Relaxed crystal structures

In7GaS8 (Pm), relaxed in r2SCAN+rVV10:
{"group": "Pm", "cell": {"a": 4.517, "b": 7.836, "c": 10.59, "beta": 90.22}, "sites": [["In", "1a", 0.115, 0, 0.111], ["In", "1b", 0.1367, 0.5, 0.1284], ["Ga", "1a", 0.8633, 0, 0.8802], ["In", "1b", 0.8918, 0.5, 0.8899], ["In", "2c", 0.3886, 0.2465, 0.6277], ["In", "2c", 0.6309, 0.2454, 0.3869], ["S", "1a", 0.9899, 0, 0.3482], ["S", "1b", 0.9802, 0.5, 0.3552], ["S", "1a", 0.0286, 0, 0.6706], ["S", "1b", 0.0427, 0.5, 0.6628], ["S", "2c", 0.4814, 0.2461, 0.1581], ["S", "2c", 0.5518, 0.2404, 0.8556]]}

In2SeS (Pmn21), relaxed in r2SCAN+rVV10:
{"group": "Pmn2_1", "cell": {"a": 4.039, "b": 4.595, "c": 10.881}, "sites": [["In", "2a", 0, 0.8841, 0.118], ["In", "2a", 0, 0.6477, 0.881], ["Se", "2a", 0, 0.7286, 0.3512], ["S", "2a", 0, 0.7765, 0.6552]]}

In7AlS8 (Pm), relaxed in r2SCAN+rVV10:
{"group": "Pm", "cell": {"a": 4.572, "b": 7.817, "c": 10.574, "beta": 90.26}, "sites": [["In", "1a", 0.115, 0, 0.111], ["In", "1b", 0.146, 0.5, 0.1358], ["Al", "1a", 0.8573, 0, 0.8749], ["In", "1b", 0.9027, 0.5, 0.8968], ["In", "2c", 0.3937, 0.2484, 0.6301], ["In", "2c", 0.6405, 0.2442, 0.3901], ["S", "1a", 0.9952, 0, 0.351], ["S", "1b", 0.9844, 0.5, 0.3616], ["S", "1a", 0.0406, 0, 0.6735], ["S", "1b", 0.0506, 0.5, 0.6689], ["S", "2c", 0.4834, 0.2461, 0.1631], ["S", "2c", 0.5651, 0.2391, 0.8584]]}

In15GaS16 (Pm), relaxed in r2SCAN+rVV10:
{"group": "Pm", "cell": {"a": 8.991, "b": 7.874, "c": 10.649, "beta": 90.11}, "sites": [["In", "1a", 0.053, 0, 0.106], ["In", "1a", 0.5625, 0, 0.1223], ["In", "1b", 0.0638, 0.5, 0.1223], ["In", "1b", 0.5645, 0.5, 0.1231], ["Ga", "1a", 0.9283, 0, 0.8748], ["In", "1a", 0.4395, 0, 0.8836], ["In", "1b", 0.439, 0.5, 0.8853], ["In", "1b", 0.9428, 0.5, 0.8835], ["In", "2c", 0.1885, 0.2494, 0.6229], ["In", "2c", 0.6918, 0.2474, 0.6221], ["In", "2c", 0.3082, 0.248, 0.3818], ["In", "2c", 0.8161, 0.2477, 0.3837], ["S", "1a", 0.4892, 0, 0.3501], ["S", "1a", 0.9929, 0, 0.3431], ["S", "1b", 0.4857, 0.5, 0.3495], ["S", "1b", 0.9922, 0.5, 0.3503], ["S", "1a", 0.011, 0, 0.6659], ["S", "1a", 0.5108, 0, 0.6553], ["S", "1b", 0.0098, 0.5, 0.655], ["S", "1b", 0.5187, 0.5, 0.6588], ["S", "2c", 0.2366, 0.2461, 0.1529], ["S", "2c", 0.7417, 0.2495, 0.1559], ["S", "2c", 0.2625, 0.2514, 0.8503], ["S", "2c", 0.7707, 0.2388, 0.8503]]}
